Relaxed surfaces of KTaO3 (Pm-3m)

Miller indices refer to the conventional cell with roughly a = 4.0 Å. A slab's termination, or an adsorbate's site, needn't be the most stable one. Unless it was free, the lattice is the bulk crystal's, which may come from another functional.

A (100) slab (8 K, 24 O and 8 Ta atoms), relaxed in PBEsol:
40
Lattice="5.6362 0 0 0 5.6362 0 0 0 31.5016" pbc="T T F"
K 0 0 7.573
O 2.818 0 7.607
Ta 2.818 0 9.387
O 1.361 1.425 9.576
O 4.275 1.425 9.576
O 1.361 4.212 9.576
O 4.275 4.212 9.576
Ta 0 2.818 9.906
K 0 0 11.686
O 2.818 0 11.703
O 0 2.818 11.733
K 2.818 2.818 11.661
Ta 2.818 0 13.577
O 1.405 1.413 13.726
O 4.231 1.413 13.726
O 1.405 4.223 13.726
O 4.231 4.223 13.726
Ta 0 2.818 13.888
O 2.818 0 15.737
K 2.818 2.818 15.75
K 0 0 15.752
O 0 2.818 15.764
Ta 2.818 0 17.614
O 1.413 1.405 17.776
O 4.223 1.405 17.776
O 1.413 4.231 17.776
O 4.223 4.231 17.776
Ta 0 2.818 17.925
K 0 0 19.841
O 2.818 0 19.769
O 0 2.818 19.799
K 2.818 2.818 19.816
Ta 2.818 0 21.596
O 1.457 1.393 21.925
O 4.179 1.393 21.925
O 1.457 4.243 21.925
O 4.179 4.243 21.925
Ta 0 2.818 22.114
O 0 2.818 23.895
K 2.818 2.818 23.929

A (100) slab (4 K, 12 O and 4 Ta atoms), relaxed in PBEsol with the first 10 atoms held:
20
Lattice="3.9854 0 0 0 3.9854 0 0 0 29.5089" pbc="T T F"
O 1.993 0 11.765
O 0 1.993 11.765
Ta 1.993 1.993 11.765
K 0 0 13.758
O 1.993 1.993 13.758
O 1.993 0 15.751
O 0 1.993 15.751
Ta 1.993 1.993 15.751
K 0 0 17.744
O 1.993 1.993 17.744
O 1.993 0 7.564
O 0 1.993 7.564
Ta 1.993 1.993 7.803
O 1.993 1.993 9.641
K 0 0 9.738
O 1.993 0 19.758
O 0 1.993 19.758
Ta 1.993 1.993 19.905
O 1.993 1.993 21.751
K 0 0 21.917

A (211) slab (7 K, 21 O and 7 Ta atoms), relaxed in PBEsol:
35
Lattice="5.6362 0 0 0 6.9029 0 0 0 26.9492" pbc="T T F"
O 5.552 6.362 7.253
K 5.551 2.02 7.918
O 2.739 2.098 8.709
Ta 5.556 5.597 8.856
O 1.405 4.539 9.237
O 4.072 4.539 9.239
O 5.556 0.081 10.12
Ta 2.738 3.251 10.091
K 2.739 6.841 10.233
O 1.306 2.315 11.059
O 4.169 2.315 11.06
Ta 5.556 1.179 11.872
O 2.738 4.632 11.869
K 5.556 4.567 11.92
O 1.311 0.005 12.623
O 4.167 0.005 12.623
K 2.738 2.301 13.475
O 5.557 2.301 13.475
Ta 2.738 5.752 13.475
O 1.311 4.597 14.326
O 4.167 4.597 14.326
K 5.556 0.035 15.029
Ta 5.556 3.423 15.078
O 2.738 6.873 15.081
O 1.306 2.287 15.89
O 4.169 2.287 15.889
K 2.739 4.664 16.716
O 5.556 4.521 16.829
Ta 2.738 1.351 16.858
O 1.405 0.063 17.713
O 4.072 0.063 17.71
Ta 5.556 5.908 18.094
O 2.739 2.504 18.24
K 5.551 2.582 19.031
O 5.552 5.143 19.696

A (210) slab (12 K, 36 O and 12 Ta atoms), relaxed in PBEsol:
60
Lattice="7.9708 0 0 0 8.9116 0 0 0 26.254" pbc="T T F"
O 6.995 2.521 7.529
O 1.421 3.549 7.611
K 7.926 8.788 7.625
K 3.956 5.843 8.009
O 4.118 2.941 8.224
O 1.902 7.126 8.618
O 6.115 7.038 8.66
Ta 2.328 2.664 8.835
Ta 5.854 2.491 8.877
K 0.106 5.277 9.202
O 1.874 0.887 9.287
O 5.966 0.799 9.579
O 6.249 3.617 10.307
Ta 6.002 7.788 10.314
Ta 2.02 7.891 10.255
O 2.072 3.573 10.415
O 4.002 8 10.387
O 0.024 8.041 10.461
O 2.019 6.246 11.307
K 0.075 1.713 11.387
O 6.032 6.192 11.374
K 4.053 1.679 11.492
O 2.064 0.092 12.232
O 0.084 4.421 12.211
O 4.063 4.396 12.184
Ta 2.067 4.548 12.306
Ta 6.045 4.461 12.318
O 6.036 8.874 12.279
O 6.051 2.631 13.075
K 0.053 7.135 13.128
K 4.039 7.124 13.126
O 2.065 2.716 13.179
Ta 6.053 0.799 13.948
Ta 2.059 0.886 13.936
O 4.069 0.926 14.043
O 6.049 5.255 14.022
O 2.05 5.385 13.975
O 0.077 0.951 14.07
K 0.068 3.668 14.762
K 4.061 3.634 14.867
O 6.004 8.012 14.947
O 2.047 8.067 14.88
O 6.058 1.774 15.839
O 4.009 6.218 15.793
O 2.264 1.73 15.947
O 0.017 6.259 15.867
Ta 2.017 6.471 15.94
Ta 6.006 6.368 15.999
O 1.98 4.548 16.674
O 5.86 4.46 16.967
K 4.091 0.07 17.052
Ta 6.314 2.683 17.419
Ta 1.869 2.856 17.377
O 5.887 7.133 17.636
O 2.13 7.221 17.594
O 0.132 2.406 18.03
K 7.942 8.416 18.245
O 5.406 1.798 18.643
K 3.94 5.47 18.629
O 3.009 2.826 18.725

A (310) slab (18 K, 54 O and 18 Ta atoms), relaxed in PBEsol:
90
Lattice="7.9708 0 0 0 12.6029 0 0 0 26.9027" pbc="T T F"
O 5.978 3.829 7.313
O 1.993 10.346 7.789
O 0.141 2.358 8.134
O 3.844 2.358 8.134
K 0.053 8.589 8.169
K 3.933 8.589 8.169
Ta 5.978 2.403 8.368
Ta 1.993 2.167 8.618
O 5.978 0.383 8.675
O 1.993 6.874 9.028
O 5.978 6.959 8.967
O 1.993 0.451 9.165
K 4.085 5.043 9.314
K 7.871 5.043 9.314
Ta 1.993 11.035 9.438
O 4.02 11.195 9.562
O 7.937 11.195 9.562
Ta 5.978 11.376 9.78
O 5.978 3.072 10.09
O 5.978 9.43 10.088
O 1.993 3.109 10.174
O 1.993 9.361 10.376
Ta 5.978 7.499 10.703
Ta 1.993 7.408 10.776
O 3.99 7.523 10.918
O 7.966 7.523 10.918
K 4.007 1.196 10.984
K 7.95 1.196 10.984
O 5.978 5.626 11.434
O 5.978 11.993 11.506
O 1.993 5.6 11.553
O 1.993 11.877 11.585
O 0.003 3.725 12.084
O 3.983 3.725 12.084
K 0.02 10.012 12.144
K 3.966 10.012 12.144
Ta 5.978 3.832 12.223
Ta 1.993 3.78 12.302
O 5.978 1.881 12.739
O 1.993 1.849 12.777
O 5.978 8.252 12.829
O 1.993 8.158 12.93
Ta 1.993 12.514 13.314
O 0 0 13.451
O 3.985 0 13.451
K 0 6.301 13.451
K 3.985 6.301 13.451
Ta 5.978 0.089 13.589
O 5.978 4.445 13.973
O 1.993 4.351 14.073
O 5.978 10.754 14.126
O 1.993 10.722 14.164
Ta 5.978 8.823 14.601
Ta 1.993 8.771 14.679
K 4.005 2.591 14.759
K 7.951 2.591 14.759
O 3.988 8.878 14.819
O 7.968 8.878 14.819
O 5.978 0.726 15.318
O 5.978 7.003 15.349
O 1.993 0.61 15.397
O 1.993 6.977 15.468
K 0.021 11.407 15.919
K 3.964 11.407 15.919
O 0.005 5.08 15.985
O 3.981 5.08 15.985
Ta 5.978 5.195 16.127
Ta 1.993 5.104 16.199
O 5.978 3.242 16.526
O 5.978 9.494 16.728
O 1.993 3.173 16.814
O 1.993 9.531 16.812
Ta 1.993 1.227 17.122
O 0.034 1.408 17.34
O 3.951 1.408 17.34
Ta 5.978 1.568 17.465
K 0.1 7.559 17.588
K 3.886 7.559 17.588
O 5.978 12.152 17.738
O 1.993 5.643 17.936
O 5.978 5.729 17.874
O 1.993 12.22 18.228
Ta 5.978 10.436 18.285
Ta 1.993 10.2 18.535
K 4.038 4.014 18.734
K 7.918 4.014 18.734
O 4.127 10.245 18.769
O 7.829 10.245 18.769
O 5.978 2.257 19.113
O 1.993 8.774 19.589

A (100) slab (16 K, 48 O and 16 Ta atoms), relaxed in PBEsol:
80
Lattice="5.6362 0 0 0 11.2724 0 0 0 31.5016" pbc="T T F"
K 0 0.02 7.509
K 2.818 2.798 7.509
O 2.818 0.116 7.638
O 0 2.702 7.638
Ta 0 2.832 9.436
Ta 2.818 11.259 9.436
O 1.46 4.273 9.559
O 4.176 4.273 9.559
O 1.409 7.045 9.595
O 4.227 7.045 9.595
O 1.358 9.817 9.559
O 4.278 9.817 9.559
O 1.409 1.409 9.673
O 4.227 1.409 9.673
Ta 2.818 5.66 9.884
Ta 0 8.43 9.884
K 0 0.05 11.599
K 2.818 2.768 11.599
O 0 2.883 11.713
K 0 5.602 11.735
O 2.818 5.652 11.711
O 0 8.438 11.711
K 2.818 8.488 11.735
O 2.818 11.208 11.713
Ta 2.818 0 13.581
Ta 0 2.818 13.581
O 1.409 1.409 13.702
O 4.227 1.409 13.702
O 1.415 4.239 13.738
O 4.221 4.239 13.738
O 1.409 7.045 13.725
O 4.227 7.045 13.725
O 1.403 9.852 13.738
O 4.233 9.852 13.738
Ta 2.818 5.633 13.886
Ta 0 8.458 13.886
K 0 0.006 15.697
O 2.818 0.011 15.739
O 0 2.807 15.739
K 2.818 2.812 15.697
K 0 5.642 15.804
O 2.818 5.647 15.762
O 0 8.444 15.762
K 2.818 8.448 15.804
Ta 0 2.821 17.615
Ta 2.818 11.269 17.615
O 1.409 1.409 17.777
O 4.227 1.409 17.777
O 1.403 4.216 17.763
O 4.233 4.216 17.763
O 1.409 7.045 17.8
O 4.227 7.045 17.8
O 1.415 9.875 17.763
O 4.221 9.875 17.763
Ta 2.818 5.636 17.921
Ta 0 8.455 17.921
O 2.818 0.016 19.791
O 0 2.802 19.791
K 2.818 2.852 19.767
O 2.818 5.572 19.788
O 0 8.519 19.788
K 0 11.239 19.767
K 0 5.686 19.902
K 2.818 8.405 19.902
Ta 2.818 0.024 21.617
Ta 0 2.794 21.617
O 1.409 7.045 21.828
O 4.227 7.045 21.828
O 1.409 1.409 21.907
O 4.227 1.409 21.907
O 1.358 4.181 21.943
O 4.278 4.181 21.943
O 1.46 9.909 21.943
O 4.176 9.909 21.943
Ta 2.818 5.623 22.065
Ta 0 8.468 22.065
O 2.818 5.752 23.864
O 0 8.338 23.864
K 0 5.656 23.993
K 2.818 8.434 23.993
